Relaxed structures: Ba2Ti5O9

One point defect at a time was put into Ba2Ti5O9: Ba vacancy; H interstitial. The perfect cell has 32 atoms. Its lattice was held, and the atoms relaxed.

A neutral Ba vacancy in Ba2Ti5O9 (P4/mmm), 32-atom cell, relaxed in r2SCAN:
31
Lattice="-4.0026 4.0026 0 -4.0026 -4.0026 0 4.0026 0 12.2582" pbc="T T T"
Ti -5.901 1.897 0.055
Ti -1.897 1.896 0.067
O -2.013 -1.991 1.999
Ba -3.975 -0.028 1.983
O -2.025 2.024 1.995
Ti -1.979 -2.025 3.805
Ti -1.992 1.991 3.808
O -4.017 -1.957 4.145
O -5.966 0.012 4.147
O -2.047 0.013 4.145
O -4.016 1.962 4.147
Ti -3.995 -2.002 6.103
Ti -2.002 -0.009 6.103
O 0 -0.001 6.148
Ti -3.991 2.001 6.112
Ti -2.002 3.99 6.112
O -4.003 -0.001 6.172
O -0.012 -1.997 8.148
O -2.004 0.01 8.149
O 1.996 0.011 8.148
O -0.011 2.003 8.149
Ti -1.992 -2.012 8.361
Ti -1.989 1.988 8.358
O -2.018 -1.986 10.219
O -2.022 2.021 10.221
Ba 0.013 -0.014 10.265
Ba -3.984 -0.02 10.356
O -0.07 -1.941 12.203
O -1.985 0.068 12.201
O 1.939 0.069 12.203
O -0.069 1.984 12.201

A neutral Ba vacancy in Ba2Ti5O9 (P4/mmm), 32-atom cell, relaxed in PBEsol:
31
Lattice="-3.981 3.981 0 -3.981 -3.981 0 3.981 0 12.16" pbc="T T T"
Ti -5.879 1.897 0.034
Ti -1.897 1.896 0.042
O -2.003 -1.98 1.983
Ba -3.958 -0.024 1.951
O -2.015 2.014 1.981
Ti -1.977 -2.005 3.775
Ti -1.989 1.988 3.777
O -3.991 -1.946 4.108
O -5.931 0.008 4.11
O -2.036 0.009 4.108
O -3.99 1.949 4.11
Ti -3.974 -1.991 6.059
O -3.981 -0.002 6.129
Ti -1.991 -0.008 6.059
O 0 -0.002 6.102
Ti -3.973 1.989 6.068
Ti -1.991 3.972 6.068
O -0.007 -1.988 8.097
O -1.993 0.005 8.097
O 1.987 0.006 8.097
O -0.007 1.991 8.097
Ti -1.985 -1.997 8.285
Ti -1.983 1.981 8.283
O -2.006 -1.976 10.145
O -2.009 2.008 10.146
Ba 0.012 -0.013 10.184
Ba -3.963 -0.019 10.275
O -0.057 -1.931 12.101
O -1.973 0.055 12.101
O 1.929 0.056 12.101
O -0.056 1.972 12.101

A neutral Ba vacancy in Ba2Ti5O9 (P4/mmm), 32-atom cell, relaxed in r2SCAN+D3(BJ)-ATM:
31
Lattice="-3.9937 3.9937 0 -3.9937 -3.9937 0 3.9937 0 12.2279" pbc="T T T"
Ti -5.892 1.897 0.054
Ti -1.896 1.895 0.064
O -2.01 -1.985 1.993
Ba -3.968 -0.027 1.977
O -2.022 2.021 1.989
Ti -1.975 -2.02 3.796
Ti -1.985 1.984 3.799
O -4.009 -1.953 4.132
O -5.954 0.014 4.135
O -2.042 0.014 4.132
O -4.008 1.959 4.135
Ti -3.985 -1.998 6.09
Ti -1.997 -0.01 6.09
O 0 -0.001 6.134
Ti -3.981 1.996 6.097
Ti -1.998 3.98 6.097
O -3.994 -0.001 6.158
O -0.012 -1.993 8.13
O -2 0.009 8.131
O 1.992 0.01 8.13
O -0.011 1.999 8.131
Ti -1.987 -2.008 8.339
Ti -1.985 1.984 8.337
O -2.013 -1.982 10.195
Ba 0.012 -0.013 10.24
O -2.017 2.016 10.198
Ba -3.975 -0.019 10.33
O -0.066 -1.937 12.173
O -1.981 0.064 12.171
O 1.936 0.065 12.173
O -0.065 1.979 12.171

A neutral H interstitial in Ba2Ti5O9 (P4/mmm), 32-atom cell, relaxed in r2SCAN:
{"group": "I4/mmm", "cell": {"a": 5.661, "c": 24.516}, "sites": [["Ba", "8g", 0, 0.5, 0.1678], ["H", "2b", 0, 0, 0.5], ["O", "4c", 0, 0.5, 0], ["O", "4e", 0, 0, 0.1684], ["O", "4e", 0, 0, 0.3315], ["O", "8f", 0.25, 0.25, 0.25], ["O", "16m", 0.2488, 0.2488, 0.0838], ["Ti", "4e", 0, 0, 0.0898], ["Ti", "4e", 0, 0, 0.2509], ["Ti", "4e", 0, 0, 0.4119], ["Ti", "8h", 0.2499, 0.2499, 0]]}

A neutral H interstitial in Ba2Ti5O9 (P4/mmm), 32-atom cell, relaxed in PBEsol:
{"group": "I4/mmm", "cell": {"a": 5.63, "c": 24.32}, "sites": [["Ba", "8g", 0, 0.5, 0.1679], ["H", "2b", 0, 0, 0.5], ["O", "4c", 0, 0.5, 0], ["O", "4e", 0, 0, 0.1684], ["O", "4e", 0, 0, 0.3318], ["O", "8f", 0.25, 0.25, 0.25], ["O", "16m", 0.249, 0.249, 0.0841], ["Ti", "4e", 0, 0, 0.0895], ["Ti", "4e", 0, 0, 0.2508], ["Ti", "4e", 0, 0, 0.412], ["Ti", "8h", 0.2495, 0.2495, 0]]}

A neutral H interstitial in Ba2Ti5O9 (P4/mmm), 32-atom cell, relaxed in r2SCAN+D3(BJ)-ATM:
{"group": "I4/mmm", "cell": {"a": 5.648, "c": 24.456}, "sites": [["Ba", "8g", 0, 0.5, 0.1678], ["H", "2b", 0, 0, 0.5], ["O", "4c", 0, 0.5, 0], ["O", "4e", 0, 0, 0.1685], ["O", "4e", 0, 0, 0.3316], ["O", "8f", 0.25, 0.25, 0.25], ["O", "16m", 0.2488, 0.2488, 0.0839], ["Ti", "4e", 0, 0, 0.0897], ["Ti", "4e", 0, 0, 0.2509], ["Ti", "4e", 0, 0, 0.4119], ["Ti", "8h", 0.2497, 0.2497, 0]]}
